Relaxed structures from a DFT study of one Mo atom on free-standing monolayer 1H-WSe2 with two neighbouring empty Se columns

They can include metastable forms and reference structures, such as a clean host or a free molecule. Learned potentials proposed many of the starting structures, and made any amorphous part.

A slab (MoSe50W27, net moment 2 μB), relaxed in r2SCAN+rVV10:
78
Lattice="14.8463 8.5715 0 -14.8463 8.5715 0 0 0 17" pbc="T T F"
Se 0.741 4.28 6.777
Se -2.431 4.375 6.77
Se -10.832 7.085 6.822
Se 2.51 7.112 6.84
Se -4.141 7.191 6.833
Se -0.813 7.193 6.827
Se -2.454 10.047 6.824
Se 0.873 9.995 6.826
Se 4.188 9.976 6.849
Se -0.678 12.915 6.814
Se 2.495 12.869 6.819
Se -2.136 15.834 6.791
Se 4.059 4.157 6.883
Se -5.748 4.276 6.858
Se 5.843 7.107 6.875
Se -7.474 7.152 6.861
Se 9.257 7.19 6.908
Se -9.234 9.979 6.9
Se -5.807 10.035 6.856
Se 7.53 9.982 6.875
Se 10.938 10.033 6.881
Se 5.804 12.827 6.86
Se -7.403 12.857 6.875
Se -4.024 12.917 6.855
Se -12.84 9.713 6.955
W -0.345 16.385 8.421
W 3.868 2.248 8.53
W 0.429 2.479 8.527
W -2.318 2.558 8.521
W -7.412 5.235 8.519
W 2.434 5.195 8.494
W 5.761 5.187 8.524
W -4.109 5.282 8.489
W -0.825 5.288 8.492
W -12.571 7.703 8.518
W -9.17 8.061 8.526
W -5.8 8.12 8.507
W -2.47 8.144 8.491
W 0.857 8.099 8.491
W 4.168 8.069 8.512
W 7.527 8.083 8.535
W -7.482 10.946 8.522
W 2.516 10.937 8.499
W 5.84 10.922 8.524
W 9.191 10.949 8.533
W -4.096 10.989 8.5
W -0.767 10.97 8.488
W -5.689 13.826 8.522
W 4.119 13.772 8.517
W -2.282 13.875 8.479
W 0.934 13.916 8.486
W 11 8.139 8.555
Mo -0.957 1.075 9.994
Se 4.042 4.184 10.15
Se -3.994 12.909 10.146
Se -5.734 4.3 10.169
Se 0.774 4.276 10.19
Se -2.452 4.373 10.193
Se -10.831 7.084 10.218
Se 2.493 7.111 10.158
Se 5.825 7.108 10.173
Se -7.459 7.156 10.173
Se -4.128 7.19 10.158
Se -0.815 7.197 10.157
Se 9.247 7.166 10.172
Se -12.988 9.628 10.219
Se -9.225 9.979 10.156
Se -5.787 10.031 10.161
Se -2.443 10.045 10.157
Se 0.863 9.993 10.157
Se 4.166 9.976 10.174
Se 7.521 9.987 10.191
Se 10.958 10.019 10.23
Se 5.8 12.832 10.182
Se -7.4 12.855 10.172
Se -0.687 12.902 10.156
Se 2.467 12.863 10.176
Se -2.065 15.76 10.199

A slab (MoSe50W27, net moment 2 μB), relaxed in r2SCAN+rVV10:
78
Lattice="14.8463 8.5715 0 -14.8463 8.5715 0 0 0 17" pbc="T T F"
Se -2.46 4.503 6.686
Se 0.732 4.173 6.832
Se 4.067 4.196 6.846
Se -5.731 4.281 6.842
Se -10.834 7.109 6.82
Se -7.462 7.134 6.838
Se 2.487 7.077 6.84
Se 9.133 7.102 6.778
Se -4.153 7.219 6.831
Se -0.796 7.2 6.836
Se -9.173 9.962 6.848
Se -5.804 10.019 6.838
Se -2.453 10.023 6.834
Se 0.884 9.988 6.835
Se 4.187 9.951 6.836
Se 2.527 12.83 6.788
Se 5.798 12.823 6.85
Se -4.073 12.858 6.83
Se -0.719 12.855 6.842
Se -2.174 15.727 6.808
Se 2.161 1.271 6.901
Se 5.815 7.102 6.853
Se 7.55 9.981 6.852
Se 11.02 9.978 6.897
Se -7.425 12.833 6.851
W 0.417 2.348 8.501
W -2.399 2.895 8.5
W -7.401 5.224 8.501
W 2.424 5.156 8.5
W 5.747 5.183 8.5
W -4.123 5.323 8.5
W -0.833 5.288 8.5
W -12.534 7.878 8.501
W 10.741 7.913 8.501
W 4.149 8.047 8.5
W -9.142 8.056 8.5
W -5.813 8.122 8.5
W -2.473 8.13 8.5
W 0.867 8.096 8.5
W 7.522 8.054 8.501
W 13.121 9.154 8.503
W -10.862 10.863 8.5
W -7.478 10.923 8.5
W -0.769 10.931 8.5
W 2.542 10.926 8.5
W 5.842 10.901 8.501
W -4.119 10.963 8.5
W 9.217 10.952 8.501
W -5.724 13.806 8.501
W -2.411 13.779 8.501
W 0.967 13.766 8.5
W 4.11 13.784 8.5
Mo -0.177 15.922 8.504
Se 2.161 1.271 10.1
Se 5.814 7.102 10.148
Se 7.55 9.981 10.149
Se 11.022 9.977 10.106
Se 0.732 4.174 10.169
Se 4.067 4.196 10.155
Se -5.731 4.282 10.16
Se -10.834 7.109 10.181
Se -7.462 7.134 10.163
Se 2.487 7.077 10.161
Se 9.132 7.102 10.223
Se -4.153 7.219 10.169
Se -0.796 7.2 10.165
Se -9.173 9.962 10.153
Se -5.804 10.019 10.162
Se -2.453 10.023 10.167
Se 0.884 9.988 10.166
Se 4.186 9.951 10.165
Se -7.425 12.832 10.15
Se 2.527 12.83 10.212
Se 5.798 12.823 10.151
Se -4.073 12.857 10.171
Se -0.719 12.855 10.158
Se -2.178 15.724 10.197
Se -2.461 4.503 10.314

A slab (MoSe50W27, net moment 2 μB), relaxed in r2SCAN+rVV10:
78
Lattice="14.8463 8.5715 0 -14.8463 8.5715 0 0 0 17" pbc="T T F"
Se 0.715 4.204 6.822
Se -5.759 4.314 6.826
Se -2.459 4.282 6.818
Se -10.774 7.058 6.777
Se -7.437 7.173 6.84
Se -4.118 7.194 6.849
Se 12.639 7.36 6.791
Se 4.152 9.945 6.832
Se 7.469 9.978 6.824
Se 10.841 10.082 6.814
Se 2.568 12.834 6.77
Se 5.817 12.826 6.827
Se 4.021 4.141 6.899
Se 7.428 4.288 6.874
Se 2.452 7.078 6.861
Se 5.782 7.081 6.856
Se -0.841 7.168 6.86
Se 9.169 7.184 6.855
Se -9.221 9.992 6.882
Se 0.824 10.011 6.858
Se -5.775 10.062 6.875
Se -2.442 10.086 6.875
Se -3.997 12.977 6.908
Se -0.694 13.011 6.881
Se 1.988 1.151 6.954
W 14.011 8.636 8.42
W -2.333 2.406 8.485
W 0.381 2.389 8.517
W -7.409 5.248 8.491
W -0.865 5.237 8.517
W 2.391 5.155 8.526
W 5.733 5.175 8.522
W -4.122 5.266 8.498
W 9.124 5.287 8.522
W -12.489 7.689 8.526
W 4.127 8.044 8.507
W -9.135 8.066 8.493
W -5.78 8.131 8.512
W 0.823 8.091 8.518
W 7.464 8.086 8.5
W -2.472 8.152 8.524
W 10.87 8.213 8.479
W -10.97 10.781 8.53
W 2.515 10.927 8.489
W 5.813 10.916 8.491
W -7.479 10.951 8.524
W -4.088 11.032 8.535
W -0.774 11.04 8.533
W 9.112 10.978 8.488
W 1.05 13.841 8.521
W 4.162 13.769 8.492
W -2.303 14.012 8.555
Mo 0.448 15.762 9.994
Se 9.178 7.214 10.146
Se -9.206 9.964 10.149
Se 1.84 1.066 10.219
Se 4.024 4.148 10.156
Se 0.715 4.205 10.217
Se -5.765 4.307 10.157
Se -2.479 4.261 10.176
Se 7.428 4.291 10.172
Se -10.762 7.088 10.19
Se 2.463 7.09 10.172
Se 5.789 7.1 10.161
Se -7.446 7.159 10.158
Se -4.128 7.175 10.174
Se -0.838 7.162 10.181
Se 12.611 7.458 10.199
Se -5.784 10.046 10.173
Se 0.852 10.012 10.169
Se 4.157 9.957 10.158
Se 7.473 9.989 10.157
Se -2.442 10.075 10.191
Se 10.825 10.081 10.155
Se 2.556 12.817 10.193
Se 5.82 12.823 10.156
Se -4.022 12.981 10.172
Se -0.696 13.036 10.23

A slab (MoSe50W27, net moment 2 μB), relaxed in r2SCAN+rVV10:
78
Lattice="14.8463 8.5715 0 -14.8463 8.5715 0 0 0 17" pbc="T T F"
Se 2.673 12.737 6.69
Se 0.753 4.185 6.816
Se 4.061 4.203 6.847
Se -5.747 4.322 6.833
Se -2.459 4.313 6.791
Se -10.853 7.1 6.832
Se 2.463 7.089 6.836
Se 5.792 7.088 6.837
Se -7.46 7.166 6.839
Se -4.124 7.195 6.835
Se -0.831 7.153 6.848
Se 9.116 7.17 6.829
Se 12.542 7.393 6.803
Se 4.186 9.915 6.83
Se -9.161 9.977 6.846
Se 0.855 10.004 6.84
Se 7.463 9.988 6.832
Se -2.42 10.086 6.847
Se 10.781 10.077 6.839
Se 5.842 12.835 6.838
Se -4.1 12.916 6.787
Se -12.644 9.804 6.901
Se -5.771 10.036 6.852
Se -7.423 12.85 6.85
Se -0.687 13.065 6.887
W 0.551 2.337 8.499
W -2.427 2.491 8.499
W -0.842 5.212 8.499
W 2.421 5.175 8.499
W 5.742 5.187 8.499
W -7.392 5.255 8.5
W -4.103 5.283 8.5
W 9.116 5.266 8.5
W -12.578 7.774 8.5
W 4.142 8.025 8.499
W -9.154 8.073 8.5
W -5.789 8.119 8.5
W 0.837 8.09 8.5
W 7.449 8.076 8.499
W -2.474 8.152 8.5
W 10.743 8.155 8.5
W 13.745 8.936 8.5
W -10.851 10.865 8.499
W -7.466 10.939 8.499
W 2.558 10.886 8.5
W 5.813 10.915 8.5
W -4.091 11.036 8.5
W -0.747 11.03 8.5
W 9.09 10.991 8.499
W 1.289 13.577 8.5
W 4.163 13.758 8.5
W -2.577 13.91 8.5
Mo -0.287 15.332 8.499
Se -12.644 9.805 10.097
Se -5.771 10.036 10.147
Se -7.423 12.85 10.149
Se -0.687 13.064 10.113
Se 0.753 4.185 10.182
Se 4.061 4.203 10.152
Se -5.747 4.322 10.165
Se -2.459 4.313 10.208
Se -10.853 7.101 10.167
Se 2.463 7.088 10.162
Se 5.792 7.087 10.162
Se -7.461 7.166 10.16
Se -4.124 7.194 10.164
Se -0.831 7.153 10.151
Se 9.115 7.17 10.17
Se 12.542 7.393 10.196
Se 4.186 9.914 10.169
Se -9.161 9.977 10.153
Se 0.856 10.004 10.159
Se 7.463 9.988 10.167
Se -2.42 10.085 10.152
Se 10.781 10.078 10.16
Se 5.842 12.835 10.162
Se -4.1 12.916 10.213
Se 2.674 12.736 10.31

A slab (Se50W27), relaxed in r2SCAN+rVV10:
77
Lattice="14.8463 8.5715 0 -14.8463 8.5715 0 0 0 17" pbc="T T F"
Se 0.736 4.195 6.779
Se 4.062 4.18 6.815
Se -5.749 4.295 6.805
Se -2.446 4.266 6.803
Se -10.856 7.092 6.789
Se 2.477 7.079 6.823
Se 5.82 7.104 6.812
Se -7.466 7.163 6.817
Se -4.123 7.173 6.809
Se -0.83 7.155 6.818
Se 9.235 7.193 6.833
Se -9.181 9.986 6.805
Se -5.765 10.043 6.818
Se 0.847 9.995 6.812
Se 4.162 9.958 6.808
Se 7.501 9.983 6.803
Se 10.906 10.047 6.786
Se -2.438 10.059 6.812
Se 2.517 12.84 6.775
Se 5.807 12.826 6.8
Se -7.393 12.864 6.818
Se -3.99 12.957 6.837
Se -0.675 12.997 6.822
Se -2.069 15.934 6.844
Se -12.902 9.67 6.999
W -10.903 10.833 8.413
W -2.285 2.385 8.465
W 0.401 2.424 8.524
W 2.417 5.139 8.472
W -7.416 5.235 8.464
W -0.837 5.233 8.483
W 5.765 5.193 8.468
W -4.111 5.254 8.47
W -12.584 7.582 8.522
W 4.155 8.049 8.469
W -9.173 8.091 8.463
W -5.785 8.119 8.469
W -2.472 8.138 8.476
W 0.835 8.083 8.474
W 7.503 8.085 8.464
W 10.971 8.186 8.462
W 14.234 8.629 8.514
W -7.458 10.95 8.466
W 2.509 10.922 8.471
W 5.827 10.919 8.467
W -4.077 11.015 8.473
W -0.769 11.003 8.472
W 9.16 10.955 8.461
W -5.695 13.845 8.47
W 4.145 13.763 8.472
W 1.081 13.928 8.466
W -2.296 13.974 8.482
Se 4.056 4.152 10.086
Se -5.754 4.291 10.125
Se -2.452 4.258 10.143
Se 2.484 7.079 10.121
Se 5.822 7.104 10.121
Se -7.469 7.164 10.115
Se -4.129 7.17 10.134
Se -0.83 7.161 10.137
Se 9.233 7.198 10.099
Se 12.744 7.39 10.144
Se -9.207 9.99 10.086
Se -5.773 10.04 10.12
Se 0.847 9.996 10.133
Se 4.166 9.958 10.13
Se 7.504 9.982 10.124
Se -2.439 10.061 10.137
Se 10.899 10.05 10.131
Se 5.812 12.823 10.135
Se -7.394 12.863 10.116
Se -4.003 12.956 10.114
Se -0.666 12.999 10.102
Se 0.751 4.213 10.21
Se -10.828 7.089 10.183
Se -13.642 9.211 10.225
Se 2.519 12.846 10.169
